Relaxed crystal structures

La2Sn2O7 (P21/c), relaxed in r2SCAN:
{"group": "P2_1/c", "cell": {"a": 5.469, "b": 11.887, "c": 5.871, "beta": 92.45}, "sites": [["La", "4e", 0.3988, 0.1429, 0.6207], ["Sn", "4e", 0.1256, 0.6328, 0.3398], ["O", "2a", 0, 0, 0], ["O", "4e", 0.1547, 0.2111, 0.3013], ["O", "4e", 0.3134, 0.5506, 0.1176], ["O", "4e", 0.3467, 0.7091, 0.5612]]}
